Relaxed structures from a DFT study of H on N's site at the threading edge (a-type) dislocation in GaN (P63mc)

They can include metastable forms and reference structures, such as a clean host or a free molecule. Learned potentials proposed many of the starting structures, and made any amorphous part.

The defect in the perfect supercell (Ga336HN335, charge -2), relaxed in r2SCAN:
672
Lattice="17.5099 -19.2996 0 20.6935 19.2996 0 0 0 10.3674" pbc="T T T"
H 17.499 -14.663 0.011
Ga 22.278 -14.702 0.007
Ga 11.137 -11.945 0.004
Ga 14.297 -11.899 0.014
Ga 17.509 -11.922 0.017
Ga 20.717 -11.906 0.013
Ga 23.88 -11.945 0.005
Ga 12.723 -9.172 0.005
Ga 15.915 -9.175 0.009
Ga 19.104 -9.175 0.009
Ga 22.294 -9.175 0.005
Ga 25.471 -9.189 0
Ga 14.323 -6.425 0.002
Ga 17.509 -6.425 0.004
Ga 20.696 -6.426 0.003
Ga 23.881 -6.427 0
Ga 15.917 -3.672 -0.001
Ga 19.102 -3.672 0
Ga 33.435 4.598 0.008
Ga 15.84 -14.558 0.097
Ga 19.171 -14.574 0.095
N 17.51 -17.408 1.81
N 7.958 -6.434 1.946
N 27.061 -6.434 1.949
N 30.245 -6.435 1.945
N 6.365 -3.678 1.94
N 9.548 -3.675 1.947
N 25.471 -3.676 1.949
N 28.654 -3.677 1.946
N 31.838 -3.678 1.94
N 1.588 -0.92 1.917
N 4.773 -0.92 1.933
N 7.956 -0.919 1.944
N 11.14 -0.919 1.948
N 14.324 -0.918 1.95
N 23.879 -0.919 1.949
N 27.064 -0.92 1.947
N 30.247 -0.92 1.944
N 33.431 -0.92 1.933
N 36.616 -0.92 1.916
N 3.187 1.846 1.931
N 6.364 1.838 1.947
N 9.547 1.838 1.948
N 12.732 1.837 1.949
N 15.917 1.837 1.949
N 19.102 1.837 1.948
N 22.287 1.836 1.948
N 25.472 1.836 1.948
N 28.656 1.836 1.948
N 31.84 1.837 1.947
N 35.017 1.846 1.932
N 11.139 4.594 1.949
N 14.324 4.593 1.948
N 17.509 4.592 1.947
N 20.694 4.592 1.947
N 23.879 4.592 1.947
N 27.064 4.593 1.948
N 12.732 7.35 1.948
N 15.917 7.349 1.946
N 19.101 7.348 1.945
N 22.286 7.348 1.945
N 25.471 7.348 1.947
N 11.142 10.108 1.948
N 14.325 10.106 1.945
N 17.509 10.104 1.942
N 20.693 10.103 1.941
N 23.878 10.104 1.943
N 27.061 10.106 1.946
N 15.918 12.862 1.94
N 19.101 12.86 1.937
N 22.285 12.86 1.937
N 25.469 12.862 1.941
N 17.511 15.619 1.933
N 20.693 15.616 1.927
N 23.876 15.619 1.933
N 15.883 -14.683 2.015
N 19.132 -14.685 2.013
N 22.284 -14.703 1.959
N 11.143 -11.946 1.957
N 14.323 -11.936 1.969
N 17.509 -11.945 1.974
N 20.694 -11.937 1.969
N 23.875 -11.946 1.958
N 9.55 -9.19 1.951
N 12.731 -9.184 1.958
N 15.917 -9.185 1.962
N 19.102 -9.185 1.963
N 22.288 -9.185 1.958
N 25.469 -9.19 1.953
N 11.14 -6.43 1.951
N 14.325 -6.43 1.955
N 17.51 -6.43 1.957
N 20.694 -6.43 1.956
N 23.879 -6.431 1.953
N 12.732 -3.674 1.95
N 15.917 -3.674 1.953
N 19.102 -3.674 1.953
N 22.287 -3.675 1.952
N 17.509 -0.919 1.95
N 20.694 -0.919 1.95
N 7.955 4.595 1.952
N 30.247 4.594 1.951
N 33.428 4.597 1.959
N 9.548 7.351 1.951
N 28.654 7.35 1.95
Ga 1.571 0.936 2.511
Ga 36.633 0.936 2.511
Ga 14.311 -15.632 2.619
Ga 17.508 -15.616 2.571
Ga 20.706 -15.632 2.617
Ga 12.733 -12.864 2.602
Ga 22.285 -12.865 2.602
Ga 15.913 -12.844 2.639
Ga 19.105 -12.846 2.638
Ga 11.141 -10.108 2.595
Ga 14.322 -10.098 2.604
Ga 17.509 -10.101 2.604
Ga 20.696 -10.099 2.604
Ga 23.878 -10.107 2.595
Ga 27.06 -10.11 2.59
Ga 9.549 -7.352 2.588
Ga 25.47 -7.351 2.59
Ga 28.653 -7.353 2.586
Ga 12.731 -7.346 2.594
Ga 15.917 -7.346 2.597
Ga 19.102 -7.346 2.598
Ga 22.287 -7.347 2.595
Ga 4.773 -4.598 2.577
Ga 7.956 -4.595 2.583
Ga 11.14 -4.592 2.589
Ga 14.324 -4.591 2.592
Ga 17.509 -4.591 2.593
Ga 20.694 -4.592 2.592
Ga 23.879 -4.593 2.59
Ga 27.063 -4.595 2.587
Ga 30.246 -4.597 2.582
Ga 3.179 -1.838 2.565
Ga 6.363 -1.839 2.578
Ga 9.547 -1.837 2.585
Ga 12.732 -1.836 2.588
Ga 15.917 -1.836 2.59
Ga 19.102 -1.836 2.59
Ga 22.287 -1.837 2.589
Ga 25.472 -1.838 2.587
Ga 28.656 -1.839 2.584
Ga 31.84 -1.84 2.578
Ga 35.025 -1.838 2.565
Ga 4.769 0.915 2.576
Ga 7.955 0.918 2.585
Ga 11.139 0.919 2.587
Ga 14.324 0.92 2.588
Ga 17.509 0.919 2.588
Ga 20.694 0.919 2.588
Ga 23.879 0.919 2.587
Ga 27.064 0.918 2.586
Ga 30.249 0.917 2.585
Ga 33.435 0.915 2.576
Ga 6.366 3.674 2.592
Ga 9.548 3.675 2.588
Ga 12.732 3.675 2.587
Ga 15.916 3.675 2.587
Ga 19.102 3.675 2.586
Ga 22.287 3.674 2.586
Ga 25.471 3.674 2.587
Ga 28.655 3.674 2.588
Ga 31.837 3.674 2.592
Ga 7.957 6.433 2.593
Ga 11.141 6.432 2.588
Ga 14.324 6.431 2.586
Ga 17.509 6.431 2.585
Ga 20.694 6.43 2.584
Ga 23.878 6.43 2.585
Ga 27.062 6.43 2.587
Ga 30.245 6.432 2.592
Ga 12.733 9.188 2.586
Ga 15.917 9.187 2.583
Ga 19.101 9.186 2.582
Ga 22.285 9.186 2.582
Ga 25.469 9.187 2.584
Ga 28.652 9.188 2.588
Ga 14.326 11.944 2.582
Ga 17.51 11.943 2.579
Ga 20.693 11.942 2.577
Ga 23.877 11.943 2.579
Ga 27.06 11.945 2.583
Ga 15.92 14.702 2.576
Ga 19.102 14.699 2.571
Ga 22.285 14.7 2.571
Ga 20.694 17.457 2.557
N 17.509 -15.638 4.524
N 11.144 -10.111 4.547
N 23.875 -10.11 4.548
N 27.059 -10.111 4.543
N 9.551 -7.354 4.542
N 12.734 -7.351 4.547
N 22.285 -7.351 4.548
N 25.468 -7.353 4.543
N 28.652 -7.354 4.539
N 4.777 -4.601 4.529
N 7.959 -4.597 4.536
N 11.142 -4.594 4.542
N 14.325 -4.593 4.545
N 17.51 -4.593 4.546
N 20.694 -4.594 4.545
N 23.878 -4.595 4.543
N 27.061 -4.596 4.54
N 30.244 -4.598 4.535
N 3.187 -1.847 4.517
N 6.366 -1.841 4.531
N 9.549 -1.838 4.538
N 12.733 -1.837 4.541
N 15.917 -1.837 4.543
N 19.102 -1.837 4.543
N 22.286 -1.837 4.542
N 25.471 -1.838 4.54
N 28.654 -1.839 4.537
N 31.837 -1.842 4.531
N 35.016 -1.847 4.517
N 1.596 0.909 4.473
N 4.773 0.915 4.529
N 7.955 0.919 4.538
N 11.139 0.919 4.54
N 14.324 0.919 4.541
N 17.509 0.919 4.541
N 20.694 0.919 4.541
N 23.879 0.918 4.54
N 27.064 0.918 4.539
N 30.248 0.917 4.538
N 33.43 0.915 4.53
N 36.607 0.909 4.473
N 6.36 3.676 4.546
N 9.546 3.676 4.542
N 12.731 3.676 4.54
N 15.916 3.675 4.54
N 19.101 3.675 4.539
N 22.287 3.674 4.539
N 25.472 3.674 4.54
N 28.657 3.674 4.541
N 31.843 3.675 4.546
N 7.955 6.432 4.546
N 11.139 6.432 4.541
N 14.324 6.431 4.539
N 17.509 6.431 4.538
N 20.694 6.43 4.537
N 23.879 6.43 4.538
N 27.063 6.43 4.54
N 30.247 6.431 4.545
N 12.732 9.188 4.539
N 15.916 9.186 4.536
N 19.101 9.186 4.535
N 22.286 9.186 4.535
N 25.47 9.186 4.537
N 28.654 9.187 4.541
N 14.325 11.943 4.535
N 17.509 11.942 4.531
N 20.693 11.941 4.53
N 23.878 11.941 4.532
N 27.062 11.943 4.536
N 15.917 14.698 4.529
N 19.101 14.696 4.523
N 22.286 14.696 4.523
N 20.693 17.45 4.508
N 14.333 -15.626 4.567
N 20.686 -15.626 4.566
N 12.737 -12.87 4.554
N 15.921 -12.873 4.585
N 19.097 -12.874 4.585
N 22.282 -12.869 4.554
N 14.327 -10.109 4.556
N 17.509 -10.109 4.557
N 20.692 -10.11 4.556
N 15.918 -7.35 4.55
N 19.101 -7.351 4.551
Ga 17.51 -17.492 5.121
Ga 1.591 -0.926 5.136
Ga 36.612 -0.925 5.137
Ga 15.941 -14.726 5.219
Ga 19.077 -14.727 5.218
Ga 22.278 -14.708 5.196
Ga 11.144 -11.949 5.188
Ga 14.324 -11.948 5.2
Ga 17.509 -11.943 5.212
Ga 20.694 -11.949 5.2
Ga 23.875 -11.949 5.188
Ga 9.551 -9.191 5.182
Ga 12.733 -9.189 5.188
Ga 15.918 -9.187 5.193
Ga 19.101 -9.187 5.194
Ga 22.285 -9.189 5.189
Ga 25.468 -9.191 5.184
Ga 7.958 -6.435 5.177
Ga 11.141 -6.432 5.182
Ga 14.325 -6.43 5.186
Ga 17.509 -6.43 5.188
Ga 20.694 -6.431 5.187
Ga 23.878 -6.432 5.183
Ga 27.061 -6.434 5.179
Ga 30.245 -6.436 5.175
Ga 6.365 -3.679 5.171
Ga 9.548 -3.676 5.177
Ga 12.732 -3.675 5.181
Ga 15.917 -3.674 5.183
Ga 19.102 -3.674 5.184
Ga 22.286 -3.675 5.182
Ga 25.471 -3.676 5.18
Ga 28.654 -3.677 5.176
Ga 31.838 -3.679 5.17
Ga 4.772 -0.924 5.165
Ga 7.955 -0.92 5.174
Ga 11.14 -0.919 5.178
Ga 14.324 -0.918 5.18
Ga 17.509 -0.918 5.181
Ga 20.694 -0.919 5.181
Ga 23.879 -0.919 5.18
Ga 27.063 -0.92 5.178
Ga 30.248 -0.921 5.174
Ga 33.431 -0.924 5.165
Ga 3.174 1.826 5.162
Ga 6.361 1.835 5.176
Ga 9.546 1.837 5.179
Ga 12.731 1.837 5.179
Ga 15.916 1.838 5.179
Ga 19.102 1.837 5.179
Ga 22.287 1.837 5.179
Ga 25.472 1.836 5.178
Ga 28.657 1.836 5.178
Ga 31.842 1.834 5.176
Ga 35.029 1.826 5.163
Ga 7.954 4.593 5.183
Ga 11.139 4.593 5.18
Ga 14.324 4.593 5.178
Ga 17.509 4.593 5.178
Ga 20.694 4.593 5.177
Ga 23.879 4.592 5.178
Ga 27.064 4.592 5.179
Ga 30.249 4.592 5.183
Ga 33.434 4.591 5.197
Ga 12.732 7.35 5.178
Ga 15.917 7.349 5.176
Ga 19.101 7.348 5.175
Ga 22.286 7.348 5.176
Ga 25.47 7.349 5.177
Ga 28.654 7.35 5.181
Ga 9.549 7.351 5.182
Ga 11.142 10.107 5.179
Ga 14.325 10.106 5.175
Ga 17.509 10.104 5.173
Ga 20.694 10.104 5.172
Ga 23.878 10.104 5.173
Ga 27.061 10.106 5.177
Ga 15.918 12.861 5.171
Ga 19.101 12.86 5.167
Ga 22.285 12.86 5.167
Ga 25.469 12.862 5.171
Ga 17.51 15.617 5.162
Ga 20.693 15.615 5.158
Ga 23.877 15.617 5.162
N 17.511 -17.571 7.033
N 11.147 -11.95 7.141
N 14.331 -11.953 7.149
N 20.687 -11.954 7.15
N 23.871 -11.95 7.142
N 9.552 -9.192 7.135
N 12.735 -9.19 7.14
N 15.919 -9.189 7.146
N 19.1 -9.189 7.146
N 22.283 -9.191 7.141
N 25.467 -9.192 7.137
N 7.959 -6.436 7.13
N 11.142 -6.433 7.135
N 14.326 -6.431 7.139
N 17.51 -6.431 7.14
N 20.694 -6.432 7.139
N 23.877 -6.433 7.136
N 27.06 -6.434 7.133
N 30.244 -6.436 7.128
N 6.367 -3.68 7.125
N 9.549 -3.676 7.13
N 12.733 -3.675 7.134
N 15.917 -3.675 7.136
N 19.102 -3.675 7.136
N 22.286 -3.676 7.135
N 25.47 -3.676 7.133
N 28.653 -3.678 7.129
N 31.836 -3.68 7.124
N 1.601 -0.957 7.089
N 36.603 -0.956 7.09
N 4.775 -0.924 7.119
N 7.957 -0.92 7.128
N 11.14 -0.919 7.132
N 14.325 -0.919 7.133
N 17.509 -0.919 7.134
N 20.694 -0.919 7.134
N 23.879 -0.92 7.133
N 27.063 -0.92 7.131
N 30.246 -0.921 7.127
N 33.429 -0.924 7.119
N 3.18 1.831 7.117
N 6.363 1.836 7.129
N 9.547 1.837 7.132
N 12.731 1.837 7.132
N 15.916 1.837 7.132
N 19.102 1.836 7.132
N 22.287 1.836 7.132
N 25.472 1.836 7.132
N 28.657 1.836 7.131
N 31.841 1.835 7.129
N 35.024 1.831 7.119
N 7.95 4.593 7.137
N 11.137 4.593 7.133
N 14.323 4.593 7.132
N 17.509 4.592 7.131
N 20.694 4.592 7.13
N 23.88 4.592 7.131
N 27.066 4.592 7.133
N 30.253 4.592 7.136
N 12.731 7.349 7.132
N 15.916 7.348 7.129
N 19.101 7.347 7.128
N 22.286 7.347 7.128
N 25.471 7.347 7.13
N 28.656 7.348 7.134
N 9.547 7.35 7.135
N 11.141 10.107 7.132
N 14.324 10.104 7.128
N 17.509 10.102 7.126
N 20.694 10.102 7.125
N 23.878 10.102 7.126
N 27.063 10.104 7.13
N 15.916 12.858 7.123
N 19.101 12.855 7.12
N 22.286 12.855 7.12
N 25.471 12.858 7.124
N 17.506 15.607 7.115
N 20.693 15.604 7.11
N 23.881 15.607 7.115
N 15.969 -14.743 7.189
N 19.051 -14.744 7.187
N 22.269 -14.71 7.15
N 17.51 -11.946 7.16
N 33.445 4.59 7.151
Ga 1.6 0.873 7.726
Ga 36.605 0.875 7.728
Ga 20.694 17.444 7.736
Ga 14.355 -15.632 7.778
Ga 20.666 -15.633 7.777
Ga 12.739 -12.869 7.784
Ga 15.925 -12.884 7.783
Ga 19.093 -12.887 7.782
Ga 22.28 -12.869 7.785
Ga 11.143 -10.11 7.777
Ga 14.327 -10.109 7.781
Ga 17.509 -10.107 7.79
Ga 20.691 -10.11 7.782
Ga 23.876 -10.11 7.778
Ga 27.059 -10.111 7.773
Ga 9.55 -7.353 7.772
Ga 22.286 -7.351 7.777
Ga 25.469 -7.352 7.774
Ga 28.652 -7.354 7.77
Ga 12.733 -7.35 7.776
Ga 15.917 -7.348 7.78
Ga 19.102 -7.349 7.78
Ga 4.777 -4.604 7.761
Ga 7.958 -4.597 7.767
Ga 11.141 -4.594 7.772
Ga 14.325 -4.592 7.775
Ga 17.509 -4.592 7.776
Ga 20.694 -4.593 7.776
Ga 23.878 -4.594 7.773
Ga 27.062 -4.596 7.77
Ga 30.245 -4.598 7.766
Ga 3.187 -1.856 7.751
Ga 35.017 -1.856 7.751
Ga 6.365 -1.841 7.763
Ga 9.548 -1.838 7.769
Ga 12.732 -1.837 7.772
Ga 15.917 -1.836 7.773
Ga 19.102 -1.836 7.773
Ga 22.287 -1.837 7.772
Ga 25.471 -1.838 7.771
Ga 28.655 -1.839 7.768
Ga 31.838 -1.841 7.762
Ga 4.77 0.914 7.761
Ga 7.954 0.918 7.768
Ga 11.139 0.919 7.771
Ga 14.324 0.919 7.771
Ga 17.509 0.919 7.771
Ga 20.694 0.919 7.771
Ga 23.879 0.918 7.771
Ga 27.064 0.918 7.77
Ga 30.249 0.917 7.768
Ga 33.435 0.914 7.761
Ga 6.357 3.672 7.774
Ga 9.545 3.675 7.772
Ga 12.731 3.675 7.771
Ga 15.916 3.675 7.77
Ga 19.102 3.675 7.77
Ga 22.287 3.674 7.77
Ga 25.472 3.674 7.77
Ga 28.659 3.673 7.771
Ga 31.847 3.671 7.774
Ga 7.955 6.431 7.776
Ga 11.139 6.431 7.772
Ga 14.324 6.431 7.77
Ga 17.509 6.43 7.768
Ga 20.694 6.43 7.768
Ga 23.879 6.43 7.769
Ga 27.063 6.43 7.771
Ga 30.248 6.43 7.775
Ga 12.733 9.187 7.769
Ga 15.916 9.186 7.767
Ga 19.101 9.185 7.765
Ga 22.286 9.185 7.765
Ga 25.47 9.186 7.768
Ga 28.654 9.187 7.772
Ga 14.325 11.942 7.766
Ga 17.509 11.941 7.762
Ga 20.693 11.94 7.761
Ga 23.878 11.94 7.763
Ga 27.062 11.942 7.767
Ga 15.916 14.696 7.76
Ga 19.1 14.694 7.754
Ga 22.286 14.694 7.754
Ga 17.511 -15.817 7.916
N 14.379 -15.603 9.742
N 20.643 -15.605 9.741
N 12.734 -12.862 9.739
N 22.284 -12.862 9.74
N 15.887 -12.785 9.732
N 19.126 -12.797 9.733
N 11.141 -10.107 9.731
N 14.316 -10.078 9.734
N 17.51 -10.089 9.743
N 20.701 -10.083 9.735
N 23.877 -10.107 9.732
N 27.06 -10.111 9.726
N 9.55 -7.352 9.725
N 25.47 -7.351 9.727
N 28.652 -7.354 9.723
N 12.73 -7.34 9.729
N 15.917 -7.341 9.733
N 19.102 -7.342 9.733
N 22.289 -7.342 9.73
N 4.778 -4.604 9.714
N 7.958 -4.596 9.72
N 11.14 -4.59 9.725
N 14.325 -4.589 9.728
N 17.51 -4.589 9.729
N 20.695 -4.59 9.729
N 23.879 -4.591 9.726
N 27.062 -4.595 9.723
N 30.245 -4.597 9.719
N 3.188 -1.855 9.704
N 35.017 -1.853 9.704
N 6.364 -1.838 9.716
N 9.547 -1.836 9.722
N 12.732 -1.835 9.725
N 15.917 -1.835 9.726
N 19.102 -1.835 9.726
N 22.287 -1.836 9.726
N 25.472 -1.837 9.724
N 28.656 -1.838 9.721
N 31.84 -1.838 9.715
N 1.616 0.873 9.676
N 4.768 0.926 9.714
N 7.953 0.921 9.722
N 11.138 0.92 9.724
N 14.324 0.92 9.725
N 17.509 0.92 9.725
N 20.694 0.919 9.724
N 23.88 0.919 9.724
N 27.065 0.919 9.723
N 30.251 0.919 9.721
N 33.438 0.927 9.715
N 36.595 0.88 9.678
N 6.351 3.677 9.728
N 9.543 3.676 9.725
N 12.73 3.676 9.724
N 15.916 3.675 9.723
N 19.101 3.675 9.723
N 22.287 3.675 9.723
N 25.473 3.674 9.723
N 28.661 3.675 9.725
N 31.852 3.676 9.728
N 7.957 6.432 9.729
N 11.14 6.431 9.725
N 14.324 6.431 9.723
N 17.509 6.43 9.721
N 20.694 6.43 9.721
N 23.879 6.43 9.722
N 27.063 6.43 9.724
N 30.246 6.431 9.728
N 12.733 9.187 9.723
N 15.916 9.186 9.72
N 19.101 9.185 9.718
N 22.286 9.185 9.719
N 25.47 9.186 9.721
N 28.653 9.187 9.725
N 14.325 11.943 9.719
N 17.508 11.941 9.715
N 20.693 11.94 9.714
N 23.878 11.94 9.716
N 27.062 11.942 9.72
N 15.916 14.696 9.713
N 19.1 14.693 9.707
N 22.287 14.693 9.707
N 20.694 17.442 9.69
Ga 17.518 -17.372 10.115
Ga 1.588 -0.938 10.333
Ga 4.767 -0.919 10.347
Ga 33.437 -0.919 10.347
Ga 36.618 -0.934 10.333
Ga 3.161 1.833 10.347
Ga 35.045 1.835 10.348
Ga 17.509 15.615 10.347
Ga 20.693 15.611 10.34
Ga 23.878 15.613 10.348
Ga 9.548 -9.189 10.366
Ga 7.957 -6.433 10.36
Ga 11.137 -6.426 10.366
Ga 27.062 -6.433 10.363
Ga 30.245 -6.435 10.359
Ga 6.364 -3.677 10.355
Ga 9.547 -3.674 10.361
Ga 12.731 -3.672 10.365
Ga 22.287 -3.673 10.366
Ga 25.472 -3.674 10.363
Ga 28.655 -3.676 10.36
Ga 31.839 -3.677 10.354
Ga 7.954 -0.918 10.358
Ga 11.139 -0.918 10.362
Ga 14.324 -0.917 10.364
Ga 17.509 -0.917 10.365
Ga 20.695 -0.918 10.364
Ga 23.88 -0.918 10.363
Ga 27.064 -0.919 10.361
Ga 30.249 -0.92 10.358
Ga 6.359 1.836 10.362
Ga 9.546 1.837 10.362
Ga 12.731 1.838 10.363
Ga 15.916 1.838 10.363
Ga 19.102 1.838 10.363
Ga 22.287 1.837 10.362
Ga 25.472 1.837 10.362
Ga 28.658 1.836 10.362
Ga 31.845 1.835 10.362
Ga 7.951 4.594 10.366
Ga 11.138 4.593 10.363
Ga 14.323 4.593 10.362
Ga 17.509 4.593 10.361
Ga 20.694 4.593 10.361
Ga 23.88 4.592 10.361
Ga 27.066 4.592 10.363
Ga 30.252 4.593 10.366
Ga 12.733 7.35 10.362
Ga 15.917 7.349 10.36
Ga 19.101 7.348 10.359
Ga 22.286 7.348 10.359
Ga 25.47 7.348 10.361
Ga 28.653 7.35 10.365
Ga 9.55 7.351 10.366
Ga 11.143 10.108 10.363
Ga 14.325 10.106 10.359
Ga 17.509 10.104 10.357
Ga 20.693 10.103 10.356
Ga 23.878 10.104 10.357
Ga 27.061 10.106 10.361
Ga 15.917 12.861 10.355
Ga 19.101 12.858 10.351
Ga 22.285 12.858 10.351
Ga 25.469 12.86 10.356
